Relaxed surfaces of LuHfC2 (R-3m)

Miller indices refer to the conventional cell with roughly a = 3.4 Å, c = 16.5 Å. A slab's termination, or an adsorbate's site, needn't be the most stable one. Unless it was free, the lattice is the bulk crystal's, which may come from another functional.

A (01-12) slab (16 C, 8 Hf and 8 Lu atoms), relaxed in r2SCAN with the first 16 atoms held:
32
Lattice="6.7005 0 0 3.3503 5.8429 0 0 0 24.8506" pbc="T T F"
C 5.025 2.982 10.358
C 8.376 2.982 10.358
C 3.35 5.742 10.414
C 6.701 5.742 10.414
Lu 3.35 1.921 11.755
Lu 6.701 1.921 11.755
Hf 5.025 4.842 11.755
Hf 8.376 4.842 11.755
C 3.35 3.942 13.096
C 6.701 3.942 13.096
C 1.675 0.86 13.152
C 5.025 0.86 13.152
Lu 1.675 2.881 14.493
Lu 5.025 2.881 14.493
Hf 3.35 5.803 14.493
Hf 6.701 5.803 14.493
C 5.21 3.441 7.518
C 2.828 2.227 7.555
C 1.805 2.974 7.67
C 5.003 4.684 7.658
Lu 4.923 1.119 8.966
Lu 1.683 0.859 9.06
Hf 3.384 3.9 9.237
Hf 6.76 3.857 9.196
C 5.024 4.898 16.039
C 8.374 4.898 16.037
C 3.35 1.838 16.124
C 6.7 1.84 16.121
Hf 1.673 0.895 17.068
Hf 5.026 0.894 17.068
Lu 3.35 3.883 17.233
Lu 6.702 3.883 17.234

A (01-12) slab (16 C, 8 Hf and 8 Lu atoms), relaxed in r2SCAN with the first 16 atoms held:
32
Lattice="6.7005 0 0 3.3503 5.8429 0 0 0 24.8506" pbc="T T F"
C 2.828 2.227 6.305
C 5.21 3.441 6.268
C 1.805 2.974 6.42
C 5.003 4.684 6.408
Lu 4.923 1.119 7.716
Lu 1.683 0.859 7.81
Hf 6.76 3.857 7.946
Hf 3.384 3.9 7.987
C 5.025 2.982 9.108
C 8.376 2.982 9.108
C 3.35 5.742 9.164
C 6.701 5.742 9.164
Lu 3.35 1.921 10.505
Lu 6.701 1.921 10.505
Hf 5.025 4.842 10.505
Hf 8.376 4.842 10.505
C 1.672 0.853 11.934
C 5.019 0.854 11.941
C 3.352 3.949 11.886
C 6.692 3.947 11.888
Hf 3.349 5.787 13.122
Hf 6.699 5.787 13.122
Lu 1.673 2.896 13.188
Lu 5.023 2.897 13.188
C 5.021 4.893 14.747
C 8.371 4.893 14.744
C 3.347 1.853 14.833
C 6.698 1.854 14.831
Hf 1.671 0.894 15.746
Hf 5.023 0.893 15.745
Lu 3.347 3.892 15.922
Lu 6.699 3.891 15.922

A (01-12) slab (16 C, 8 Hf and 8 Lu atoms), relaxed in r2SCAN with the first 16 atoms held:
32
Lattice="6.7005 0 0 3.3503 5.8429 0 0 0 24.8506" pbc="T T F"
Lu 3.35 3.883 6.368
Lu 6.702 3.883 6.366
Hf 1.673 0.895 6.532
Hf 5.026 0.894 6.532
C 3.35 1.838 7.477
C 6.7 1.84 7.48
C 5.024 4.898 7.562
C 8.374 4.898 7.564
Lu 1.675 2.881 9.108
Lu 5.025 2.881 9.108
Hf 3.35 5.803 9.108
Hf 6.701 5.803 9.108
C 1.675 0.86 10.448
C 5.025 0.86 10.448
C 3.35 3.942 10.505
C 6.701 3.942 10.505
Hf 5.043 4.827 11.747
Lu 3.349 1.909 11.804
Lu 6.705 1.904 11.827
Hf 8.382 4.846 11.798
C 5.025 2.965 13.229
C 8.382 2.971 13.169
C 6.737 5.741 13.373
C 9.97 5.789 13.362
Hf 3.385 3.88 14.343
Hf 6.759 3.837 14.386
Lu 1.68 0.853 14.572
Lu 4.94 1.107 14.641
C 1.775 3.025 15.915
C 4.987 4.675 15.963
C 2.778 2.268 16.08
C 5.231 3.441 16.083

A (01-12) slab with H added as an adsorbate (16 C, 1 H, 8 Hf and 8 Lu atoms), relaxed in r2SCAN with the first 16 atoms held:
33
Lattice="6.7005 0 0 3.3503 5.8429 0 0 0 24.8506" pbc="T T F"
C 2.828 2.227 6.305
C 5.21 3.441 6.268
C 1.805 2.974 6.42
C 5.003 4.684 6.408
Lu 4.923 1.119 7.716
Lu 1.683 0.859 7.81
Hf 6.76 3.857 7.946
Hf 3.384 3.9 7.987
C 5.025 2.982 9.108
C 8.376 2.982 9.108
C 3.35 5.742 9.164
C 6.701 5.742 9.164
Lu 3.35 1.921 10.505
Lu 6.701 1.921 10.505
Hf 5.025 4.842 10.505
Hf 8.376 4.842 10.505
C 1.672 0.854 11.927
C 5.019 0.855 11.934
C 6.692 3.946 11.88
C 3.351 3.95 11.876
Hf 3.349 5.789 13.115
Hf 6.698 5.793 13.132
Lu 1.674 2.893 13.192
Lu 5.021 2.893 13.191
C 5.025 4.893 14.723
C 8.365 4.893 14.723
C 3.345 1.846 14.838
C 6.696 1.866 14.791
Hf 1.635 0.881 15.765
Hf 5.056 0.881 15.765
Lu 3.346 3.911 15.922
Lu 6.696 3.893 15.877
H 6.693 0.065 16.907

A (01-12) slab with H added as an adsorbate (16 C, 1 H, 8 Hf and 8 Lu atoms), relaxed in r2SCAN with the first 16 atoms held:
33
Lattice="6.7005 0 0 3.3503 5.8429 0 0 0 24.8506" pbc="T T F"
C 2.828 2.227 6.305
C 5.21 3.441 6.268
C 1.805 2.974 6.42
C 5.003 4.684 6.408
Lu 4.923 1.119 7.716
Lu 1.683 0.859 7.81
Hf 6.76 3.857 7.946
Hf 3.384 3.9 7.987
C 5.025 2.982 9.108
C 8.376 2.982 9.108
C 3.35 5.742 9.164
C 6.701 5.742 9.164
Lu 3.35 1.921 10.505
Lu 6.701 1.921 10.505
Hf 5.025 4.842 10.505
Hf 8.376 4.842 10.505
C 1.672 0.854 11.927
C 5.019 0.855 11.934
C 3.352 3.95 11.875
C 6.691 3.948 11.878
Hf 3.341 5.788 13.135
Hf 6.707 5.789 13.135
Lu 1.673 2.9 13.189
Lu 5.023 2.898 13.167
C 5.021 4.891 14.733
C 3.336 1.836 14.782
C 6.708 1.836 14.781
C 8.371 4.891 14.764
Hf 1.671 0.899 15.707
Hf 5.022 0.955 15.769
Lu 3.373 3.858 15.931
Lu 6.67 3.858 15.933
H 5.021 2.755 16.935

A (01-12) slab with Cl added as an adsorbate (16 C, 1 Cl, 8 Hf and 8 Lu atoms), relaxed in r2SCAN with the first 16 atoms held:
33
Lattice="6.7005 0 0 3.3503 5.8429 0 0 0 24.8506" pbc="T T F"
C 2.828 2.227 6.305
C 5.21 3.441 6.268
C 1.805 2.974 6.42
C 5.003 4.684 6.408
Lu 4.923 1.119 7.716
Lu 1.683 0.859 7.81
Hf 6.76 3.857 7.946
Hf 3.384 3.9 7.987
C 5.025 2.982 9.108
C 8.376 2.982 9.108
C 3.35 5.742 9.164
C 6.701 5.742 9.164
Lu 3.35 1.921 10.505
Lu 6.701 1.921 10.505
Hf 5.025 4.842 10.505
Hf 8.376 4.842 10.505
C 1.671 0.853 11.931
C 5.022 0.854 11.939
C 6.693 3.946 11.882
C 3.352 3.951 11.882
Hf 3.349 5.787 13.124
Hf 6.699 5.797 13.127
Lu 1.673 2.892 13.183
Lu 5.023 2.892 13.183
C 5.022 4.893 14.745
C 8.371 4.893 14.746
C 3.346 1.838 14.798
C 6.697 1.851 14.809
Hf 1.666 0.898 15.765
Hf 5.027 0.899 15.766
Lu 3.347 3.868 15.909
Lu 6.696 3.892 15.88
Cl 6.696 0.071 17.712

A (01-12) slab with Cl added as an adsorbate (16 C, 1 Cl, 8 Hf and 8 Lu atoms), relaxed in r2SCAN with the first 16 atoms held:
33
Lattice="6.7005 0 0 3.3503 5.8429 0 0 0 24.8506" pbc="T T F"
Lu 3.35 3.883 6.368
Lu 6.702 3.883 6.366
Hf 1.673 0.895 6.532
Hf 5.026 0.894 6.532
C 3.35 1.838 7.477
C 6.7 1.84 7.48
C 5.024 4.898 7.562
C 8.374 4.898 7.564
Lu 1.675 2.881 9.108
Lu 5.025 2.881 9.108
Hf 3.35 5.803 9.108
Hf 6.701 5.803 9.108
C 1.675 0.86 10.448
C 5.025 0.86 10.448
C 3.35 3.942 10.505
C 6.701 3.942 10.505
Lu 3.35 1.915 11.799
Lu 6.7 1.916 11.827
Hf 8.384 4.849 11.772
Hf 5.021 4.851 11.763
C 5.027 2.979 13.297
C 8.36 2.993 13.33
C 6.705 5.746 13.259
C 3.329 5.753 13.277
Hf 3.355 3.891 14.387
Hf 6.669 3.946 14.369
Lu 1.707 0.928 14.536
Lu 4.993 0.948 14.501
C 3.258 1.838 16.04
C 5.122 4.923 15.957
Cl 8.372 4.776 16.263
C 4.852 3.775 16.429
C 4.13 2.643 16.479

A (01-12) slab with Cl added as an adsorbate (16 C, 1 Cl, 8 Hf and 8 Lu atoms), relaxed in r2SCAN with the first 16 atoms held:
33
Lattice="6.7005 0 0 3.3503 5.8429 0 0 0 24.8506" pbc="T T F"
C 2.828 2.227 6.305
C 5.21 3.441 6.268
C 1.805 2.974 6.42
C 5.003 4.684 6.408
Lu 4.923 1.119 7.716
Lu 1.683 0.859 7.81
Hf 6.76 3.857 7.946
Hf 3.384 3.9 7.987
C 5.025 2.982 9.108
C 8.376 2.982 9.108
C 3.35 5.742 9.164
C 6.701 5.742 9.164
Lu 3.35 1.921 10.505
Lu 6.701 1.921 10.505
Hf 5.025 4.842 10.505
Hf 8.376 4.842 10.505
C 1.672 0.855 11.93
C 5.02 0.856 11.936
C 3.353 3.948 11.881
C 6.691 3.947 11.882
Hf 3.341 5.787 13.127
Hf 6.707 5.787 13.127
Lu 1.673 2.9 13.187
Lu 5.023 2.897 13.176
C 5.022 4.893 14.737
C 8.371 4.896 14.736
C 3.344 1.845 14.81
C 6.701 1.846 14.808
Hf 1.671 0.893 15.721
Hf 5.023 0.918 15.77
Lu 3.353 3.88 15.922
Lu 6.692 3.88 15.923
Cl 5.021 2.753 17.75
